Relaxed surfaces of Y2O2Te (I4/mmm)

Miller indices refer to the conventional cell with roughly a = 3.9 Å, c = 12.4 Å. A slab's termination, or an adsorbate's site, needn't be the most stable one. Unless it was free, the lattice is the bulk crystal's, which may come from another functional.

A (001) slab (8 O, 4 Te and 8 Y atoms), relaxed in r2SCAN:
20
Lattice="5.5489 0 0 0 5.5489 0 0 0 27.765" pbc="T T F"
Te 0 0 7.846
Y 2.774 0 9.695
Y 0 2.774 9.695
O 1.418 1.418 10.769
O 4.13 1.418 10.769
O 1.418 4.13 10.769
O 4.13 4.13 10.769
Y 0 0 11.774
Y 2.774 2.774 11.915
Te 2.774 0 13.883
Te 0 2.774 13.883
Y 0 0 15.85
Y 2.774 2.774 15.991
O 1.356 1.356 16.996
O 4.193 1.356 16.996
O 1.356 4.193 16.996
O 4.193 4.193 16.996
Y 2.774 0 18.07
Y 0 2.774 18.07
Te 2.774 2.774 19.919

A (001) slab (4 O, 2 Te and 4 Y atoms), relaxed in r2SCAN with the first 4 atoms held:
10
Lattice="3.9236 0 0 0 3.9236 0 0 0 25.7296" pbc="T T F"
Te 0 0 11.847
Y 1.962 1.962 13.883
O 1.962 0 14.963
O 0 1.962 14.963
Y 0 0 7.777
O 1.962 0 8.75
O 0 1.962 8.75
Y 1.962 1.962 9.917
Y 0 0 16.116
Te 1.962 1.962 18.135

A (103) slab (10 O, 5 Te and 10 Y atoms), relaxed in r2SCAN:
25
Lattice="3.9236 0 0 -1.9618 8.5722 0 0 0 28.1372" pbc="T T F"
O 1.962 2.172 7.683
Te 1.962 5.946 8.317
Y 0 2.943 8.384
Y 1.962 0.058 8.456
O 0 0.876 9.113
O 0 8.176 10.584
Y 0 6.004 11.144
Te 1.962 3.191 11.177
Y 0 0.359 11.319
O 1.962 6.795 11.935
O 0 5.444 13.345
Te 1.962 0.491 14.069
Y 0 3.332 14.056
Y 1.962 6.221 14.082
O 1.962 4.109 14.792
O 0 2.759 16.202
Y 0 0.622 16.819
Y 1.962 3.55 16.993
Te 0 6.363 16.961
O 1.962 1.377 17.553
O 0 0.106 19.024
Y 1.962 0.923 19.681
Te 0 3.607 19.82
Y 1.962 6.61 19.753
O 0 7.382 20.454

A (105) slab (24 O, 12 Te and 24 Y atoms), relaxed in r2SCAN:
60
Lattice="7.8473 0 0 -1.9618 11.6216 0 0 0 27.9251" pbc="T T F"
Te 0.004 0.553 7.45
O 5.92 5.037 8.226
O 1.936 5.052 8.168
Y 1.827 2.866 8.459
Y 6.017 2.862 8.472
Y 3.916 5.555 9.034
O 3.92 3.264 9.1
Y 0.023 5.714 9.076
O 0.004 3.511 9.435
Te 1.913 8.594 9.48
Te 5.834 8.145 9.89
O 5.875 1.634 10.295
O 1.956 1.666 10.294
Y -0.048 10.983 10.381
Y 3.951 10.961 10.395
Y 3.918 2.217 11.18
O 1.952 11.616 11.239
Y -0.014 2.193 11.272
O 5.875 11.599 11.33
Te 2.001 5.231 11.671
Te 5.844 4.768 11.995
O -0.018 10.002 12.365
O 3.925 9.979 12.384
Y 3.928 7.74 12.517
Y -0.007 7.764 12.494
Y 1.951 10.546 13.245
Y 5.88 10.533 13.303
O 1.958 8.342 13.425
O 5.885 8.328 13.476
Te 1.968 1.902 13.842
Te 5.879 1.471 14.083
O 0 6.666 14.449
O 3.928 6.653 14.5
Y 0.005 4.462 14.622
Y 3.934 4.449 14.681
Y 5.892 7.231 15.431
Y 1.958 7.255 15.409
O 1.961 5.016 15.541
O 5.903 4.993 15.561
Te 0.042 10.226 15.931
Te 3.885 9.764 16.254
O 0.011 3.396 16.595
Y 0.014 1.18 16.653
Y 3.929 1.156 16.745
O 3.933 3.378 16.686
Y 1.934 4.034 17.53
Y 5.934 4.011 17.544
O 1.973 1.739 17.63
O 5.891 1.707 17.631
Te 0.051 6.85 18.035
Te 3.972 6.401 18.445
O 5.882 11.483 18.49
O 3.928 0.109 18.825
Y 5.862 9.281 18.849
Y 1.969 9.44 18.891
Y 1.83 0.511 19.454
Y 6.02 0.508 19.467
O -0.034 9.958 19.699
O 3.949 9.943 19.757
Te -0.004 2.82 20.475
